Relaxed structures: P6/mmm VB2(10-11) on Fm-3m Au(111)

5 cells of VB2(10-11) on 8 of Au(111), with [1-10-1] along [10-1]; the film is strained by +4.0% and −5.0% in the plane and +0.5% along its normal. The learned potential PET-MAD placed the film on the substrate, for up to three pairs of terminations. DFT then relaxed up to 6 Å on each side of the interface, with the rest of the substrate held and the rest of the film rigid, and the same atoms of each slab alone.

The interface (40 Au, 60 B and 30 V atoms), relaxed in r2SCAN+rVV10:
130
Lattice="5.8147 0 0 0 10.0714 0 0 0 35.84" pbc="T T F"
Au 0.002 1.676 6.883
Au 2.909 1.676 6.883
Au 1.455 4.194 6.883
Au 4.362 4.194 6.883
Au 0.002 6.712 6.883
Au 2.909 6.712 6.883
Au 1.455 9.229 6.883
Au 4.362 9.229 6.883
Au 1.454 2.514 9.311
Au 4.361 2.514 9.311
Au 0 5.032 9.311
Au 2.908 5.032 9.311
Au 1.454 7.55 9.311
Au 4.361 7.55 9.311
Au 0 10.067 9.311
Au 2.908 10.067 9.311
Au 1.454 0.839 11.682
Au 4.361 0.839 11.682
Au 0 3.357 11.682
Au 2.907 3.357 11.682
Au 1.454 5.875 11.682
Au 4.361 5.875 11.682
Au 0 8.393 11.682
Au 2.907 8.393 11.682
Au 5.805 1.678 14.015
Au 1.398 9.162 14.017
Au 4.313 9.211 14.01
Au 2.899 1.64 14.059
Au 4.41 4.146 14.094
Au 1.506 4.184 14.061
Au 0.044 6.642 14.085
Au 2.946 6.705 14.061
Au 5.722 10.067 16.313
Au 1.429 2.42 16.39
Au 3.092 5.041 16.396
Au 4.527 7.593 16.404
Au 2.703 9.907 16.405
Au 4.224 2.378 16.539
Au 0.096 4.824 16.551
Au 1.553 7.332 16.55
B 4.705 1.258 18.458
B 1.193 3.283 18.484
B 3.502 5.294 18.542
B 5.799 7.316 18.457
B 2.351 9.348 18.535
V 2.55 1.581 18.971
V 4.869 3.6 18.991
V 1.373 5.596 18.979
B 5.019 5.874 19.05
V 3.686 7.615 18.997
B 1.521 7.898 19.007
V 0.212 9.644 18.998
B 0.374 1.856 19.081
B 2.691 3.865 19.084
B 3.867 9.919 19.067
B 1.026 1.019 20.487
B 3.349 3.028 20.489
B 5.671 5.054 20.487
B 2.17 7.067 20.476
B 4.513 9.076 20.485
V 4.685 1.322 20.859
V 1.186 3.329 20.855
V 3.505 5.342 20.861
V 0.02 7.359 20.854
V 2.358 9.384 20.873
B 2.522 1.601 21.148
B 1.352 5.635 21.147
B 4.844 3.619 21.154
B 3.674 7.646 21.151
B 0.195 9.659 21.156
B 3.192 0.743 22.474
B 5.517 2.756 22.474
B 2.027 4.773 22.474
B 4.353 6.787 22.474
B 0.864 8.799 22.475
V 1.032 1.037 22.812
V 3.356 3.05 22.812
V 5.684 5.069 22.809
V 2.194 7.083 22.808
V 4.522 9.096 22.809
B 4.691 1.325 23.114
B 1.203 3.34 23.114
B 3.529 5.354 23.114
B 0.04 7.368 23.114
B 2.366 9.382 23.114
B 5.351 0.465 24.433
B 1.862 2.479 24.433
B 4.188 4.493 24.433
B 0.699 6.507 24.433
B 3.025 8.522 24.433
V 3.189 0.755 24.758
V 5.515 2.77 24.758
V 2.026 4.784 24.758
V 4.352 6.798 24.758
V 0.863 8.812 24.758
B 1.026 1.056 25.077
B 3.352 3.07 25.077
B 5.678 5.085 25.077
B 2.189 7.099 25.077
B 4.515 9.113 25.077
B 1.688 0.201 26.4
B 4.014 2.215 26.4
B 0.525 4.229 26.4
B 2.851 6.243 26.4
B 5.177 8.258 26.4
V 5.342 0.487 26.68
V 1.853 2.501 26.68
V 4.179 4.515 26.68
V 0.69 6.53 26.68
V 3.016 8.544 26.68
B 3.184 0.781 27.061
B 5.51 2.796 27.061
B 2.021 4.81 27.061
B 4.347 6.824 27.061
B 0.858 8.838 27.061
V 1.643 0.248 28.558
B 0.323 1.994 28.585
V 3.969 2.262 28.558
B 2.649 4.008 28.585
V 0.48 4.276 28.558
B 4.974 6.023 28.585
V 2.806 6.291 28.558
B 1.486 8.037 28.585
V 5.132 8.305 28.558
B 3.812 10.051 28.585
B 5.351 0.522 28.985
B 1.863 2.536 28.985
B 4.189 4.55 28.985
B 0.7 6.565 28.985
B 3.026 8.579 28.985

The strained slab of P6/mmm VB2(10-11) alone (60 B and 30 V atoms), relaxed in r2SCAN+rVV10:
90
Lattice="5.8147 0 0 0 10.0714 0 0 0 24" pbc="T T F"
B 4.658 1.259 6.798
B 1.169 3.274 6.798
B 3.495 5.288 6.798
B 0.006 7.302 6.798
B 2.332 9.316 6.798
B 0.379 1.81 7.134
B 2.704 3.824 7.133
B 5.03 5.838 7.134
B 1.541 7.853 7.133
B 3.867 9.867 7.133
V 2.541 1.551 7.216
V 4.866 3.565 7.216
V 1.378 5.579 7.216
V 3.704 7.593 7.216
V 0.215 9.608 7.216
B 1.005 1.009 8.696
B 3.331 3.023 8.696
B 5.657 5.038 8.696
B 2.168 7.052 8.696
B 4.494 9.066 8.696
V 4.668 1.3 9.088
V 1.179 3.314 9.088
V 3.505 5.328 9.088
V 0.017 7.342 9.088
V 2.342 9.357 9.088
B 2.508 1.584 9.372
B 4.834 3.598 9.372
B 1.345 5.613 9.372
B 3.671 7.627 9.372
B 0.182 9.641 9.372
B 3.179 0.722 10.691
B 5.505 2.736 10.691
B 2.016 4.75 10.691
B 4.342 6.765 10.691
B 0.854 8.779 10.691
V 1.02 1.015 11.026
V 3.346 3.03 11.026
V 5.672 5.044 11.026
V 2.183 7.058 11.026
V 4.509 9.072 11.026
B 4.679 1.305 11.335
B 1.19 3.319 11.335
B 3.516 5.333 11.335
B 0.027 7.348 11.335
B 2.353 9.362 11.335
B 5.338 0.444 12.654
B 1.849 2.458 12.654
B 4.175 4.473 12.654
B 0.686 6.487 12.654
B 3.012 8.501 12.654
V 3.176 0.735 12.979
V 5.502 2.749 12.979
V 2.014 4.764 12.979
V 4.339 6.778 12.979
V 0.851 8.792 12.979
B 1.014 1.036 13.298
B 3.34 3.05 13.298
B 5.666 5.064 13.298
B 2.177 7.078 13.298
B 4.503 9.093 13.298
B 1.676 0.18 14.621
B 4.002 2.194 14.621
B 0.513 4.209 14.621
B 2.839 6.223 14.621
B 5.165 8.237 14.621
V 5.329 0.467 14.901
V 1.84 2.481 14.901
V 4.166 4.495 14.901
V 0.677 6.509 14.901
V 3.003 8.524 14.901
B 3.172 0.761 15.282
B 5.497 2.775 15.282
B 2.009 4.79 15.282
B 4.335 6.804 15.282
B 0.846 8.818 15.282
V 1.631 0.227 16.779
B 0.31 1.974 16.805
V 3.957 2.242 16.779
B 2.636 3.988 16.805
V 0.468 4.256 16.779
B 4.962 6.002 16.805
V 2.794 6.27 16.779
B 1.473 8.017 16.805
V 5.12 8.284 16.779
B 3.799 10.031 16.805
B 5.339 0.501 17.206
B 1.85 2.516 17.206
B 4.176 4.53 17.206
B 0.687 6.544 17.206
B 3.013 8.558 17.206
